Relaxed structures from a DFT study of the etch step (*Si)GeI3 + H(g) → *Si• + GeHI3(g) (H• breaking the last Ge-Si back bond, from the Ge side) on Si(111), with one H on each top Si atom

They can include metastable forms and reference structures, such as a clean host or a free molecule. Learned potentials proposed many of the starting structures, and made any amorphous part.

A slab (GeH18I3Si54, net moment 1 μB), relaxed in r2SCAN+rVV10 with the first 27 atoms held:
76
Lattice="11.531 0 0 -5.7655 9.9861 0 0 0 27.5" pbc="T T F"
H 1.922 1.11 6
H 5.765 1.11 6
H 9.609 1.11 6
H 0 4.438 6
H 3.844 4.438 6
H 7.687 4.438 6
H -1.922 7.767 6
H 1.922 7.767 6
H 5.766 7.767 6
Si 1.922 1.11 7.496
Si 5.765 1.11 7.496
Si 9.609 1.11 7.496
Si 0 4.438 7.496
Si 3.844 4.438 7.496
Si 7.687 4.438 7.496
Si -1.922 7.767 7.496
Si 1.922 7.767 7.496
Si 5.766 7.767 7.496
Si 0 0 8.28
Si 3.844 0 8.28
Si 7.687 0 8.28
Si -1.922 3.329 8.28
Si 1.922 3.329 8.28
Si 5.766 3.329 8.28
Si -3.844 6.657 8.28
Si 0 6.657 8.28
Si 3.844 6.657 8.28
Si 3.844 0.01 10.621
Si 7.693 0.003 10.628
Si 11.526 0.003 10.628
Si 1.922 3.328 10.639
Si 5.766 3.328 10.639
Si 9.61 3.322 10.628
Si 0.01 6.652 10.621
Si 3.845 6.657 10.639
Si 7.679 6.651 10.621
Si 0.001 2.218 11.43
Si 3.845 2.226 11.442
Si 7.689 2.218 11.431
Si -1.92 5.55 11.374
Si 1.93 5.543 11.442
Si 5.76 5.543 11.441
Si -3.84 8.874 11.374
Si -0.001 8.874 11.375
Si 3.845 8.876 11.431
Si -1.921 5.558 13.703
Si -3.832 8.869 13.702
Si -0.008 8.869 13.704
Si 0.002 2.218 13.788
Si 3.845 2.2 13.814
Si 7.69 2.217 13.789
Si 1.908 5.555 13.815
Si 5.783 5.555 13.814
Si 3.846 8.876 13.788
Si 1.915 1.071 14.523
Si 5.777 1.071 14.525
Si -0.035 4.447 14.524
Si 7.726 4.446 14.525
Si -1.92 7.765 14.487
Si 1.898 7.792 14.525
Si 5.795 7.792 14.524
Si 9.612 1.108 14.55
Si 3.846 4.437 14.563
H 1.915 0.955 16.008
H 5.776 0.956 16.009
H 9.613 1.108 16.045
H -0.134 4.502 16.009
H 7.827 4.504 16.009
H -1.921 7.766 15.981
H 1.802 7.849 16.01
H 5.894 7.85 16.009
Ge 3.854 4.439 17.01
I 1.839 3.266 18.054
I 5.851 3.271 18.067
I 3.846 6.752 18.072
H 3.43 4.191 20.144

A molecule (GeHI3), relaxed in r2SCAN+rVV10:
5
GeHI3
Ge 0 -0.001 0.181
I -0.007 2.377 -0.611
I -2.05 -1.188 -0.64
I 2.059 -1.175 -0.633
H -0.003 -0.012 1.703
